Relaxed structures: amorphous SiO2/HfO2 with an oxide layer of 75% Sc and 25% Eu

Each slab has the added oxide between SiO2 below and HfO2 above. Learned potentials melted, quenched and relaxed it. DFT then relaxed only its middle, for up to 12 steps.

A slab (Eu2Hf24O108Sc6Si24), relaxed in r2SCAN:
164
Lattice="10.5 0 0 0 10.5 0 0 0 29" pbc="T T F"
O 4.016 4.548 5.39
O 1.372 5.433 5.509
O 9.2 5.596 5.462
O 5.059 8.904 5.471
O 6.581 5.103 5.596
O 3.246 7.139 5.569
O 7.426 7.683 5.635
O 7.062 10.428 5.708
O 5.934 2.507 5.754
O 2.529 9.743 5.848
O 8.515 2.015 5.857
O 0.161 3.307 6.03
Si 2.9 5.617 5.977
Si 7.759 6.128 6.044
Si 5.436 4.038 6.061
Si 3.629 8.592 6.141
Si 6.535 8.962 6.137
O 0.315 0.647 6.16
Si 0.003 4.905 6.183
Si 7.073 1.446 6.287
Si 9.963 1.967 6.56
Si 1.467 10.311 6.933
O 2.956 5.472 7.603
O 5.168 4.098 7.676
O 7.894 6.068 7.655
O 0.84 8.974 7.651
O 10.377 5.223 7.782
O 3.792 8.636 7.777
O 6.391 8.9 7.776
O 7.075 1.338 7.906
O 2.117 0.875 8.006
O 5.305 6.587 8.136
O 9.82 1.981 8.18
Si 4.356 5.309 8.401
O 4.625 1.343 8.485
Si 5.158 8.145 8.518
Si 9.157 5.873 8.635
O 9.62 7.418 9.047
Si 10.417 8.839 9.012
Si 3.179 1.229 9.21
Si 6.067 1.454 9.158
O 9.472 10.179 9.301
Si 9.543 1.307 9.622
O 8.886 4.916 9.878
O 2.684 2.572 9.958
O 5.821 2.78 10.006
O 4.333 4.959 10.028
O 5.085 8.379 10.077
O 6.255 0.233 10.211
O 8.329 2.271 10.214
O 1.076 8.858 10.151
O 3.563 0.07 10.365
O 0.16 1.447 10.819
Si 5.01 9.851 10.765
Si 8.329 3.8 10.929
Si 5.372 3.965 10.954
O 6.862 4.436 11.389
Sc 2.517 3.834 11.459
Si 1.014 8.857 11.745
O 4.36 3.602 12.175
O 9.276 3.685 12.196
O 10.119 8.326 12.302
O 5.058 9.558 12.32
Si 0.668 1.293 12.352
O 1.466 10.348 12.372
O 2.173 8.014 12.513
O 1.854 2.367 12.722
O 1.682 5.216 13.058
Sc 3.372 9.564 13.208
O 10.086 1.249 13.553
Sc 0.406 7.128 13.678
O 4.262 0.778 14.246
Eu 9.315 3.41 14.316
O 9.514 5.807 14.324
Sc 3.229 2.473 14.416
O 6.938 5.466 14.454
Si 2.109 5.089 14.625
O 3.696 4.706 14.755
O 0.245 8.686 15.079
O 3.177 8.979 15.117
O 1.335 3.718 15.214
O 7.63 10.487 15.161
Sc 9.564 10.47 15.218
O 7.183 2.777 15.34
Si 8.229 5.994 15.303
O 1.597 6.441 15.37
Hf 6.032 1.045 15.523
Hf 5.633 4.568 15.633
O 2.175 1.167 15.81
O 4.675 2.697 15.861
O 8.087 7.452 15.944
Si 3.104 10.325 16.022
O 9.747 1.884 16.198
O 8.459 4.827 16.448
O 4.536 0.042 16.755
O 5.433 6.095 16.839
Hf 1.023 7.912 16.783
Hf 1.053 2.674 17.045
O 2.337 9.527 17.33
Hf 8.133 2.906 17.428
O 9.799 9.568 17.35
O 6.495 1.387 17.531
Eu 4.431 7.964 17.463
O 6.254 3.899 17.581
O 2.734 3.69 17.716
O 6.458 8.986 17.711
O 2.424 6.847 17.842
Hf 8.285 8.174 17.765
O 10.114 3.716 17.879
O 10.15 6.968 17.868
Sc 4.603 2.719 17.963
O 1.203 1.308 18.564
O 8.647 1.585 18.847
Hf 2.914 5.318 19.022
Hf 9.693 5.322 18.998
Hf 6.229 5.411 18.995
O 7.865 6.633 18.953
Hf 6.167 10.493 18.989
Hf 2.748 0.034 19.145
Hf 9.925 0.175 19.076
O 4.401 1.258 19.234
O 4.637 6.566 19.214
O 8.037 4.145 19.439
O 4.591 4.079 19.536
O 4.469 9.316 19.457
O 8.146 9.504 19.51
O 1.063 4.774 19.603
O 1.085 9.427 19.623
O 2.814 0.091 21.169
O 6.317 0.09 21.167
O 9.813 0.09 21.172
O 2.815 5.339 21.157
O 6.317 5.34 21.157
O 9.815 5.339 21.156
O 2.815 2.81 21.356
O 6.312 2.811 21.357
O 9.813 2.812 21.358
O 2.815 8.065 21.361
O 6.314 8.064 21.36
O 9.815 8.064 21.362
Hf 1.065 3.925 21.638
Hf 4.564 3.924 21.641
Hf 8.063 3.926 21.639
Hf 1.065 9.178 21.654
Hf 4.565 9.177 21.651
Hf 8.064 9.178 21.652
Hf 2.814 6.586 22.743
Hf 6.314 6.587 22.743
Hf 9.814 6.585 22.744
Hf 2.814 1.341 22.751
Hf 6.314 1.339 22.75
Hf 9.813 1.343 22.753
O 1.065 0.045 23.128
O 4.568 0.043 23.125
O 8.062 0.044 23.128
O 1.064 5.29 23.113
O 4.565 5.29 23.114
O 8.067 5.292 23.113
O 1.064 2.487 23.168
O 4.562 2.485 23.172
O 8.062 2.487 23.169
O 1.064 7.731 23.172
O 4.563 7.731 23.173
O 8.062 7.731 23.172

A slab (Eu2Hf24O108Sc6Si24), relaxed in r2SCAN:
164
Lattice="10.5 0 0 0 10.5 0 0 0 29" pbc="T T F"
O 4.233 2.712 5.448
O 6.726 3.791 5.378
O 1.91 1.123 5.837
O 9.252 4.657 5.874
O 4.84 5.424 6.042
Si 5.255 3.833 6.063
O 0.233 6.815 6.191
O 0.331 9.541 6.213
Si 3.357 1.663 6.364
Si 7.985 3.82 6.406
O 4.16 0.255 6.592
O 8.288 2.269 6.724
O 8.543 8.26 6.667
Si 10.364 5.351 6.83
Si 10.164 8.204 6.826
Si 1.011 0.326 6.939
O 1.026 4.237 6.972
O 6.202 9.382 7.066
O 4.175 7.852 7.198
Si 4.406 6.244 7.408
Si 4.647 9.438 7.445
O 10.489 1.35 7.644
O 2.946 2.609 7.645
O 5.408 3.419 7.66
Si 7.622 9.087 7.72
O 7.623 4.59 7.796
O 3.037 5.492 7.798
Si 8.918 1.454 7.963
Si 2.288 4.052 7.973
O 8.337 10.475 8.056
O 1.908 10.267 8.163
O 9.9 5.67 8.362
O 10.433 8.205 8.44
Si 6.268 4.406 8.649
O 5.475 5.844 8.616
O 4.267 9.809 8.986
O 7.386 8.302 9.105
O 8.599 2.178 9.36
Si 10.288 6.881 9.368
Si 2.801 10.236 9.535
O 2.126 3.839 9.583
O 6.547 3.733 10.073
O 2.651 1.199 10.188
O 1.083 6.642 10.279
O 9.147 7.188 10.496
Si 7.804 2.828 10.601
Si 7.771 8.052 10.634
Si 2.167 2.658 10.7
O 2.594 9.121 10.731
O 0.647 2.587 11.242
O 8.834 3.86 11.317
O 7.766 9.443 11.437
O 7.248 1.642 11.546
O 6.794 7.071 11.465
Si 1.041 6.547 11.906
O 3.118 3.006 11.972
Si 10.256 3.642 12.061
Si 3.139 8.474 12.135
Si 7.962 0.335 12.298
O 9.524 0.602 12.34
O 0.598 5.032 12.256
O 2.602 6.911 12.316
O 4.752 8.439 12.464
Si 5.865 7.222 12.792
O 0.171 7.564 12.804
O 5.126 5.887 13.172
O 2.553 9.357 13.343
Si 3.051 2.429 13.501
O 9.938 3.159 13.556
O 7.114 0.248 13.704
Eu 0.388 10.202 13.72
O 1.792 1.477 13.837
O 4.391 1.61 13.898
Sc 9.007 7.258 13.941
O 6.845 7.643 14.067
O 8.418 5.277 14.369
O 9.087 9.156 14.391
O 2.65 3.652 14.527
Eu 3.569 5.687 14.639
Sc 6.213 1.735 14.75
Si 8.994 3.797 14.726
Sc 4.009 9.768 14.752
O 7.76 2.855 15.067
O 4.046 7.822 15.519
Sc 7.425 9.234 15.503
O 5.2 4.58 15.645
O 10.491 0.823 15.698
Sc 1.26 2.437 15.66
O 5.699 0.073 15.854
O 10.114 3.809 15.918
Sc 6.947 5.96 15.866
O 8.848 7.32 15.977
O 3.021 10.493 16.21
O 6.483 7.945 16.879
O 3.114 5.704 17.143
O 3.13 2.502 17.207
O 8.092 5.173 17.319
O 5.702 2.36 17.404
Hf 4.48 7.457 17.442
Hf 9.931 0.531 17.547
Hf 4.374 0.707 17.453
Hf 4.486 4.089 17.549
O 0.497 9.172 17.495
O 8.307 9.761 17.547
O 0.609 2.338 17.657
O 0.256 5.822 17.687
O 5.647 5.796 17.677
Hf 9.724 7.577 17.723
O 8.61 2.046 17.939
Hf 9.66 3.948 17.965
O 4.825 9.358 18.11
O 2.912 7.656 18.792
Hf 6.744 9.079 18.83
Hf 1.862 5.843 18.919
O 2.972 0.567 19.024
Hf 2.016 2.422 19.048
Hf 6.988 2.414 19.027
O 8.231 7.479 19.017
Hf 7.101 5.739 19.073
Hf 1.793 9.324 19.07
O 3.06 4.152 19.164
O 0.393 0.445 19.442
O 6.167 0.561 19.384
O 5.713 4.01 19.417
O 0.554 4.041 19.499
O 8.28 4.056 19.483
O 5.732 7.437 19.524
O 0.525 7.585 19.522
O 1.681 2.285 21.12
O 6.931 2.288 21.12
O 1.679 5.776 21.122
O 6.93 5.778 21.122
O 1.677 9.276 21.118
O 6.927 9.281 21.116
O 4.403 2.278 21.32
O 9.652 2.28 21.314
O 4.401 5.776 21.321
O 9.651 5.779 21.318
O 4.399 9.274 21.314
O 9.65 9.28 21.308
Hf 0.265 0.529 21.6
Hf 5.513 0.526 21.602
Hf 0.268 4.029 21.604
Hf 5.518 4.028 21.608
Hf 0.264 7.528 21.601
Hf 5.513 7.526 21.604
Hf 2.929 2.275 22.707
Hf 8.179 2.277 22.704
Hf 2.927 5.773 22.709
Hf 8.179 5.778 22.707
Hf 2.926 9.272 22.705
Hf 8.178 9.278 22.7
O 1.631 0.53 23.074
O 4.071 0.52 23.127
O 6.882 0.532 23.073
O 9.323 0.526 23.125
O 1.634 4.028 23.082
O 4.077 4.024 23.134
O 6.885 4.031 23.083
O 9.326 4.027 23.128
O 1.63 7.525 23.077
O 4.072 7.525 23.132
O 6.883 7.533 23.075
O 9.323 7.532 23.126

A slab (Eu2Hf24O108Sc6Si24), relaxed in r2SCAN:
164
Lattice="10.5 0 0 0 10.5 0 0 0 29" pbc="T T F"
O 2.177 1.953 5.008
O 4.917 3.121 5.27
O 10.025 1.533 5.426
O 7.594 2.522 5.523
O 1.139 9.95 5.528
O 7.888 10.375 5.655
Si 1.027 1.058 5.787
Si 3.613 2.255 5.781
O 4.228 0.771 5.955
Si 8.544 1.323 6.071
Si 6.32 3.353 6.107
O 6.665 4.953 6.115
O 7.317 7.693 6.053
O 0.892 7.412 6.267
O 9.104 5.886 6.388
O 3.289 8.769 6.406
O 0.946 4.78 6.609
Si 1.653 8.799 6.576
Si 7.544 6.204 6.695
Si 7.343 9.203 6.656
Si 0.102 6.146 6.917
Si 4.272 9.977 6.925
O 5.803 9.532 7.047
O 3.107 3.1 7.081
O 1.308 1.248 7.392
O 6.145 2.661 7.586
Si 2.081 4.221 7.617
O 8.712 1.345 7.716
O 8.376 9.32 7.936
O 3.034 5.487 7.972
O 1.35 9.315 8.117
O 3.615 0.023 8.31
O 7.179 6.339 8.274
Si 2.012 0.276 8.504
O 10.498 6.438 8.497
Si 8.544 0.18 8.84
Si 7.173 2.434 8.823
O 1.262 4.091 9.02
O 4.883 6.998 9.332
O 7.176 0.938 9.437
Si 3.646 5.9 9.437
O 7.813 3.698 9.453
Si 0.733 5.538 9.669
Si 6.564 6.914 9.674
O 1.552 0.781 9.931
O 9.417 10.019 9.993
O 2.17 6.369 10.128
O 7.68 8.04 10.132
O 4.151 4.604 10.309
O 9.728 2.174 10.623
Si 9.118 8.57 10.814
O 10.363 5.099 10.937
O 6.467 6.06 11.018
O 10.471 7.726 10.966
Si 0.597 1.424 11.103
Hf 8.77 3.772 11.413
O 1.467 2.517 11.847
O 7.136 2.718 11.899
Si 3.994 4.243 11.916
O 0.243 0.244 12.168
Sc 1.436 6.871 12.211
O 8.751 9.009 12.331
O 3.961 2.697 12.37
O 2.633 5.018 12.352
Si 6.323 5.928 12.646
O 5.228 4.762 12.799
O 7.801 5.335 12.922
Si 9.502 10.236 13.066
O 9.691 3.636 13.209
Hf 1.181 3.852 13.229
O 8.293 0.794 13.261
Si 7.093 1.881 13.253
O 5.592 7.131 13.503
O 2.829 7.572 13.487
O 5.654 1.146 13.612
O 0.577 5.839 13.684
Si 4.181 1.914 13.797
O 2.983 0.938 14.149
Si 4.212 7.455 14.391
O 7.552 2.688 14.57
Hf 9.076 5.315 14.602
O 8.79 7.154 14.638
O 10.051 10.102 14.575
O 1.796 3.477 14.97
O 4.422 2.917 15.101
O 4.305 8.875 15.179
O 3.814 6.294 15.519
Sc 1.588 6.423 15.529
O 7.496 9.711 15.515
Sc 8.562 0.87 15.62
Eu 2.063 9.965 15.577
O 0.803 8.142 15.737
O 7.595 4.889 15.882
Sc 9.241 8.521 15.915
Sc 6.227 3.261 16.017
Sc 5.633 10.187 16.035
O 0.029 5.295 16.223
Hf 2.604 2.504 16.523
O 1.004 1.308 16.556
O 6.842 1.451 16.635
O 3.865 0.875 16.733
O 9.371 10.334 17.314
O 2.484 4.267 17.521
O 8.694 7.334 17.548
O 5.63 4.443 17.584
Hf 4.053 5.731 17.585
O 5.696 7.022 17.625
Hf 7.431 5.659 17.729
O 2.152 6.79 17.656
O 2.151 9.755 18.018
O 5.55 9.753 18.006
Hf 0.443 4.97 18.18
O 9.039 4.642 18.334
Hf 0.441 0.61 18.505
Eu 7.425 0.632 18.659
O 2.244 1.862 18.731
Hf 3.913 0.395 18.757
O 9.366 1.883 18.933
O 5.473 1.746 19.084
Hf 2.058 8.05 19.244
Hf 5.668 8.047 19.345
Hf 9.083 7.971 19.41
O 0.228 9.133 19.439
O 3.967 6.354 19.495
O 0.359 6.485 19.503
O 7.356 6.467 19.614
O 7.462 9.064 19.636
O 3.855 8.975 19.699
O 0.529 3.879 20.116
O 7.403 3.776 20.406
O 3.918 3.72 20.456
O 3.704 1.134 20.689
O 0.526 1.233 20.657
O 7.491 1.35 20.767
Hf 2.205 2.684 20.817
Hf 9.142 2.731 20.79
Hf 5.688 2.755 20.855
O 2.151 7.18 21.267
O 5.653 7.179 21.261
O 9.165 7.176 21.266
Hf 0.423 5.643 21.465
Hf 3.923 5.646 21.464
Hf 7.428 5.644 21.463
O 9.156 9.747 21.946
O 2.156 9.751 21.944
O 5.662 9.752 21.932
O 2.172 4.657 21.962
O 5.673 4.66 21.961
O 9.172 4.653 21.971
Hf 0.402 0.349 22.491
Hf 3.903 0.352 22.481
Hf 7.404 0.351 22.492
O 2.162 1.687 22.646
O 5.66 1.687 22.648
O 9.163 1.683 22.664
Hf 2.159 8.083 23.072
Hf 5.66 8.088 23.067
Hf 9.162 8.079 23.074
O 0.413 6.828 23.211
O 3.912 6.832 23.204
O 7.413 6.834 23.202
O 0.408 9.269 23.792
O 3.915 9.274 23.784
O 7.402 9.272 23.792

A slab (Eu2Hf24O108Sc6Si24), relaxed in r2SCAN:
164
Lattice="10.5 0 0 0 10.5 0 0 0 29" pbc="T T F"
O 7.251 0.693 5.387
O 0.292 7.362 5.418
O 4.544 0.043 5.471
O 1.915 9.595 5.543
O 9.718 9.804 5.503
O 3.735 7.748 5.612
O 0.119 4.393 5.836
O 5.562 2.706 5.861
Si 5.759 1.071 6.024
Si 0.486 8.895 5.988
Si 3.477 9.357 5.993
Si 8.717 0.44 6.119
O 9.642 1.796 6.118
O 4.323 5.068 6.118
Si 0.344 5.976 6.315
Si 3.5 6.407 6.574
Si 5.507 4.121 6.733
Si 10.071 3.192 6.83
O 1.92 6.02 6.792
O 6.832 5.11 6.865
O 9.479 6.137 7.244
O 5.866 0.78 7.621
O 8.721 3.647 7.595
O 0.529 8.757 7.622
O 3.595 9.379 7.622
O 8.28 10.356 7.591
Si 8.234 5.179 7.732
O 0.654 3.058 8.046
O 4.152 6.838 8.001
O 6.113 8.684 8.007
O 5.189 3.599 8.241
Si 6.819 10.139 8.274
Si 4.563 8.34 8.426
O 0.574 0.648 8.618
Si 0.458 9.596 8.994
O 7.836 5.743 9.2
Si 0.874 2.086 9.282
Si 5.64 3.114 9.742
O 7.012 10.236 9.842
O 2.322 2.261 9.931
O 1.599 8.967 9.948
O 9.58 9.475 9.885
O 4.24 8.522 10.008
O 4.823 1.763 10.055
O 7.158 2.729 10.298
O 10.29 2.367 10.429
O 5.146 4.318 10.703
Si 8.284 9.885 10.758
Si 3.458 1.635 10.896
Sc 7.733 6.653 10.932
Si 2.934 9.05 10.864
O 3.171 0.1 11.199
O 7.949 8.629 11.717
O 8.325 0.661 11.769
Si 7.624 2.192 11.803
O 9.342 6.156 11.828
O 5.794 6.567 11.826
Si 10.416 2.847 11.964
Si 4.872 5.233 11.985
O 0.934 4.093 12.084
O 3.257 5.516 12.142
O 3.591 2.383 12.306
O 2.833 8.33 12.299
O 8.853 3.121 12.363
O 6.395 2.143 12.842
O 0.548 1.647 12.852
Si 2.017 4.876 13.009
Si 9.896 6.389 13.326
O 5.274 4.654 13.453
O 1.088 6.19 13.47
Eu 4.905 7.922 13.545
O 9.929 8.065 13.562
Hf 4.779 2.757 13.82
Hf 8.401 9.484 13.803
Sc 1.495 8.441 14.022
O 6.472 9.26 14.073
O 2.605 3.967 14.226
O 9.101 5.464 14.346
O 9.161 0.709 14.359
Si 0.165 1.295 14.408
O 1.125 0 14.837
O 3.296 8.737 14.859
O 4.317 1.326 15.294
O 0.263 2.665 15.284
O 5.806 3.189 15.735
O 8.539 8.93 15.671
O 5.342 7.208 15.773
Sc 9.181 4.151 15.873
O 1.253 7.789 15.948
Sc 2.776 0.183 16.246
O 6.671 0.579 16.342
Hf 1.933 3.895 16.288
O 3.337 5.468 16.282
Sc 6.521 9.062 16.3
Si 5.536 1.692 16.412
O 0.345 5.11 16.386
Sc 5.727 5.183 16.476
Hf 3.334 7.478 16.527
O 7.714 5.01 16.997
Hf 10.195 8.951 16.957
O 2.321 2.044 17.108
O 4.203 9.457 17.169
O 9.418 7.217 17.476
O 1.468 9.93 17.582
O 9.168 2.964 17.806
O 5.069 1.759 17.967
Hf 0.648 6.214 18.107
O 9.047 10.162 18.061
O 1.603 4.176 18.299
O 5.231 4.707 18.257
O 2.392 7.178 18.274
O 6.522 8.695 18.254
Hf 8.662 1.414 18.956
Hf 8.295 4.657 18.952
Hf 1.878 2.3 19.112
Hf 5.12 9.882 19.072
O 0.241 8.241 19.181
Hf 2.086 9.07 19.327
Hf 5.255 3.218 19.447
Eu 8.396 8.168 19.401
O 3.163 0.464 19.56
O 7.276 3.043 19.559
O 10.073 5.563 19.597
O 6.907 0.462 19.704
O 0.058 1.315 19.685
O 7.23 6.13 19.7
O 3.915 8.469 19.674
O 3.415 3.009 19.987
O 1.722 4.514 21.293
O 5.221 4.512 21.291
O 8.719 4.515 21.294
O 1.723 9.765 21.29
O 5.22 9.761 21.291
O 8.719 9.764 21.288
O 1.722 1.791 21.485
O 5.22 1.788 21.486
O 8.72 1.79 21.485
O 1.72 7.04 21.484
O 5.22 7.037 21.485
O 8.72 7.039 21.485
Hf 3.47 0.674 21.776
Hf 6.97 0.674 21.776
Hf 10.47 0.677 21.772
Hf 3.469 5.923 21.774
Hf 6.969 5.923 21.776
Hf 10.469 5.925 21.776
Hf 1.722 3.26 22.876
Hf 5.221 3.259 22.874
Hf 8.721 3.259 22.876
Hf 1.721 8.51 22.872
Hf 5.221 8.507 22.875
Hf 8.721 8.51 22.872
O 3.471 4.551 23.247
O 6.968 4.55 23.248
O 10.47 4.553 23.249
O 3.47 9.8 23.248
O 6.971 9.801 23.247
O 10.47 9.803 23.242
O 3.47 2.11 23.303
O 6.971 2.11 23.302
O 10.47 2.111 23.3
O 3.469 7.359 23.299
O 6.97 7.36 23.301
O 10.47 7.362 23.3

A slab (Eu2Hf24O108Sc6Si24), relaxed in r2SCAN:
164
Lattice="10.5 0 0 0 10.5 0 0 0 29" pbc="T T F"
O 6.674 5.241 5.367
O 9.338 4.465 5.507
O 5.724 2.921 5.611
O 8.583 6.984 5.596
O 5.652 0.36 5.74
O 3.814 4.537 5.822
O 0.122 8.522 5.838
O 7.84 9.416 5.835
O 0.932 2.723 5.883
Si 8.158 5.497 5.996
O 5.369 8.294 5.987
O 1.144 0.239 6.081
Si 5.435 4.437 6.065
O 3.397 1.702 6.174
O 3.029 6.829 6.203
Si 9.041 8.372 6.252
Si 5.002 1.686 6.357
Si 6.322 9.556 6.401
Si 0.051 3.935 6.461
Si 1.845 1.586 6.584
O 1.177 5.092 6.683
O 2.973 9.179 6.728
Si 1.333 9.261 6.685
Si 2.759 5.348 6.784
Si 4.019 7.942 6.819
O 5.596 4.886 7.628
O 8.157 5.403 7.624
O 5.412 1.902 7.902
O 9.838 3.473 7.856
O 8.956 8.503 7.874
O 6.14 9.698 8.018
O 1.737 1.59 8.203
O 0.969 8.95 8.242
O 4.577 7.365 8.255
O 3.217 5.222 8.367
Si 8.679 4.283 8.674
Si 4.744 5.787 8.681
O 9.903 0.354 8.936
Si 9.995 9.21 8.887
O 7.448 3.324 9.132
Si 6.159 2.324 9.273
Si 0.716 1.245 9.459
Si 6.581 9.855 9.6
O 6.631 0.945 9.939
O 9.438 4.913 9.972
O 0.038 2.533 10.149
O 8.06 9.331 10.071
O 5.093 3.067 10.24
O 5.146 5.811 10.21
O 10.114 8.29 10.28
O 5.489 9.105 10.529
O 1.624 0.541 10.645
Sc 0.756 6.416 10.847
Si 10.046 3.764 11.046
O 2.652 6.629 11.033
Si 8.745 8.415 11.395
Si 4.111 6.112 11.471
O 0.798 4.561 11.685
Si 4.556 3.136 11.764
O 7.299 7.731 11.804
O 3.363 2.063 11.964
Si 5.836 8.469 12.016
Si 2.103 1.034 12.146
O 9.8 6.966 12.144
O 9.035 3.467 12.242
O 4.045 4.627 12.155
O 4.837 7.219 12.388
O 9 9.452 12.632
O 5.671 2.651 12.837
O 0.821 1.718 12.853
O 5.687 9.612 13.122
O 2.642 0.091 13.368
Sc 0.219 3.411 13.713
Si 9.654 6.553 13.744
Eu 7.372 3.872 13.846
O 8.094 6.102 13.828
Eu 4.874 0.909 14.097
O 0.145 5.409 14.326
Si 8.994 9.235 14.28
O 9.992 7.935 14.518
Sc 0.99 0.599 14.794
O 9.636 0.047 14.894
O 9.151 3.227 14.902
O 5.757 5.325 14.955
O 7.624 8.755 15.037
O 1.115 2.526 15.511
Hf 6.952 6.856 15.472
O 3.784 2.224 15.575
O 6.527 2.448 15.569
Sc 5.001 3.808 16.044
Sc 9.908 4.501 16.212
O 8.319 5.75 16.27
O 1.722 0.077 16.564
Hf 2.403 2.109 17.103
O 6.462 7.487 17.384
O 6.364 0.356 17.506
Hf 7.398 2.157 17.454
O 0.958 4.559 17.494
O 3.593 4.033 17.629
O 6.283 4.088 17.593
O 8.861 0.607 17.782
O 8.914 3.752 17.83
O 1.267 7.532 17.755
O 3.731 7.527 17.753
O 3.626 0.589 17.895
O 8.933 7.654 17.96
Hf 2.521 9.262 18.008
Hf 7.735 9.311 18.071
Sc 7.74 5.713 18.241
Hf 2.391 5.869 18.195
O 1.012 2.156 18.682
Hf 5.107 0.573 19.241
O 6.354 2.241 19.194
Hf 5.16 7.504 19.22
O 1 9.527 19.243
Hf 10.219 0.667 19.291
Hf 5.051 3.977 19.277
Hf 10.386 3.989 19.278
Hf 10.395 7.597 19.273
O 6.306 9.207 19.439
O 6.22 5.809 19.514
O 3.766 5.748 19.705
O 9.131 5.719 19.714
O 1.092 5.81 19.662
O 3.776 9.255 19.694
O 9.014 9.391 19.747
O 3.918 2.326 19.79
O 9.224 2.334 19.865
O 5.003 0.542 21.388
O 10.254 0.55 21.392
O 4.997 4.045 21.383
O 10.248 4.059 21.389
O 5.004 7.54 21.391
O 10.256 7.564 21.4
O 2.473 0.548 21.584
O 7.723 0.549 21.588
O 2.467 4.048 21.576
O 7.72 4.054 21.583
O 2.474 7.551 21.587
O 7.726 7.553 21.595
Hf 3.584 2.299 21.865
Hf 8.833 2.303 21.869
Hf 3.587 5.797 21.866
Hf 8.838 5.803 21.879
Hf 3.589 9.299 21.871
Hf 8.842 9.303 21.883
Hf 6.249 0.546 22.976
Hf 1 0.552 22.977
Hf 6.245 4.047 22.971
Hf 1 4.052 22.972
Hf 6.251 7.546 22.979
Hf 1.005 7.553 22.983
O 4.948 2.298 23.341
O 10.199 2.311 23.343
O 4.952 5.791 23.345
O 4.954 9.295 23.349
O 2.143 2.302 23.395
O 7.39 2.3 23.394
O 2.149 5.798 23.394
O 7.395 5.796 23.404
O 10.207 5.807 23.352
O 2.149 9.303 23.4
O 7.395 9.3 23.405
O 10.205 9.311 23.363

A slab (Eu2Hf24O108Sc6Si24), relaxed in r2SCAN:
164
Lattice="10.5 0 0 0 10.5 0 0 0 29" pbc="T T F"
O 9.456 5.36 5.313
O 6.75 5.894 5.335
O 4.896 7.964 5.309
O 4.37 0.25 5.609
O 0.571 7.324 5.609
O 1.628 4.806 5.695
O 2.514 9.02 5.71
O 4.18 5.397 5.767
Si 5.356 6.507 5.928
Si 0.357 5.767 6.048
Si 4.083 9.208 6.033
O 6.089 2.103 6.076
O 3.513 2.834 6.054
Si 8.049 5.33 6.14
O 0.042 10.028 6.063
Si 1.043 8.726 6.27
Si 4.574 1.642 6.427
Si 3.06 4.377 6.368
O 7.927 3.803 6.648
O 8.487 1.21 6.845
Si 7.349 2.369 7.057
Si 9.803 0.37 7.267
O 8.207 6.273 7.46
O 5.62 6.753 7.511
O 4.476 9.098 7.614
O 0.142 5.611 7.669
O 1.114 8.47 7.862
O 4.504 1.344 8.032
O 0.369 1.413 7.972
O 2.906 4.525 7.991
Si 4.758 7.742 8.448
O 9.441 9.755 8.396
O 6.78 2.412 8.593
Si 9.351 6.058 8.574
O 3.315 7.041 8.614
Si 0.017 8.71 9.02
Si 5.578 1.536 9.244
Si 2.763 5.603 9.255
O 9.614 7.415 9.327
Si 0.597 1.916 9.509
O 0.962 3.528 9.525
O 9.024 4.834 9.567
O 5.707 8.125 9.739
O 6.215 0.181 9.892
O 1.465 6.083 10.223
O 9.65 2.268 10.35
O 4.835 2.451 10.321
Si 10.056 3.862 10.343
O 3.82 5.002 10.322
O 1.557 1.017 10.396
O 0.375 9.137 10.525
Si 6.477 9.257 10.665
Si 4.419 3.758 11.15
O 8.088 9.032 11.066
Si 0.682 6.043 11.714
Si 9.614 8.766 11.662
O 5.832 4.296 11.758
O 10.371 4.601 11.75
O 10.022 7.205 11.951
Sc 1.525 10.377 11.978
O 5.666 9.314 12.068
O 3.813 0.719 12.231
O 3.259 3.264 12.202
O 3.015 8.86 12.555
O 7.107 6.659 12.723
O 10.215 9.815 12.733
Si 6.195 5.363 12.926
Si 4.351 9.798 12.857
O 1.678 6.089 12.953
Si 3.339 1.982 13.205
O 4.72 5.738 13.563
Sc 3.205 7.06 13.641
O 1.905 1.254 13.725
O 7.047 4.565 14.096
O 4.461 2.351 14.29
O 4.545 9.869 14.436
Sc 7.979 6.715 14.58
Eu 8.012 2.642 14.727
O 7.238 0.484 14.966
O 8.78 8.567 15.024
Sc 5.096 0.935 15.61
O 9.743 6.188 15.572
O 3.121 6.899 15.551
Hf 1.37 0.399 15.673
O 9.759 0.408 15.745
Eu 4.808 4.868 15.721
Si 8.354 10.015 15.653
O 9.907 3.202 15.796
O 6.452 6.765 15.855
O 6.414 2.929 16.114
Sc 0.671 4.863 16.07
O 2.559 4.068 16.167
O 3.061 1.241 16.293
O 1.548 9.093 16.342
Sc 9.827 7.762 16.896
O 7.803 9.387 17.106
Hf 2.933 7.747 17.361
O 4.641 8.897 17.417
O 1.013 1.263 17.547
O 1.099 6.579 17.495
O 5.232 0.996 17.63
O 4.6 6.301 17.601
O 8.082 1.328 17.663
Hf 9.767 2.402 17.683
Hf 2.702 2.764 17.738
Hf 6.316 7.705 17.664
O 4.604 3.559 17.777
O 8.241 6.897 17.837
O 0.707 3.87 18.013
Hf 6.483 2.622 18.14
O 8.422 3.817 18.153
O 9.971 9.358 18.731
O 2.672 9.28 18.894
Hf 4.609 10.286 19.038
Hf 8.102 10.352 19.058
Hf 4.574 5.102 19.215
Hf 1.259 5.454 19.209
Hf 8.044 5.455 19.202
O 6.415 9.247 19.23
Hf 1.098 10.466 19.18
O 2.798 4.093 19.359
O 2.925 1.287 19.483
O 6.355 4.149 19.462
O 2.906 6.633 19.546
O 6.311 6.611 19.534
O 9.91 1.363 19.6
O 6.501 1.282 19.704
O 9.914 6.161 19.697
O 1.148 0.118 21.254
O 4.658 0.118 21.256
O 8.149 0.116 21.259
O 1.148 5.368 21.254
O 4.655 5.369 21.256
O 8.149 5.365 21.258
O 1.148 2.641 21.447
O 4.651 2.643 21.449
O 1.15 7.893 21.446
O 4.652 7.893 21.45
O 8.148 2.641 21.455
O 8.151 7.892 21.452
Hf 2.9 1.529 21.738
Hf 6.399 1.526 21.743
Hf 9.898 1.526 21.741
Hf 2.901 6.779 21.738
Hf 6.401 6.776 21.742
Hf 9.899 6.777 21.74
Hf 1.149 4.113 22.836
Hf 4.65 4.112 22.838
Hf 8.149 4.112 22.841
Hf 1.152 9.363 22.837
Hf 4.654 9.363 22.839
Hf 8.152 9.361 22.841
O 2.901 0.155 23.207
O 6.4 0.152 23.217
O 9.9 0.154 23.213
O 2.899 5.405 23.208
O 6.399 5.403 23.215
O 9.898 5.404 23.212
O 2.898 2.965 23.262
O 6.397 2.962 23.269
O 9.9 2.964 23.266
O 2.901 8.215 23.264
O 6.402 8.211 23.268
O 9.903 8.214 23.264
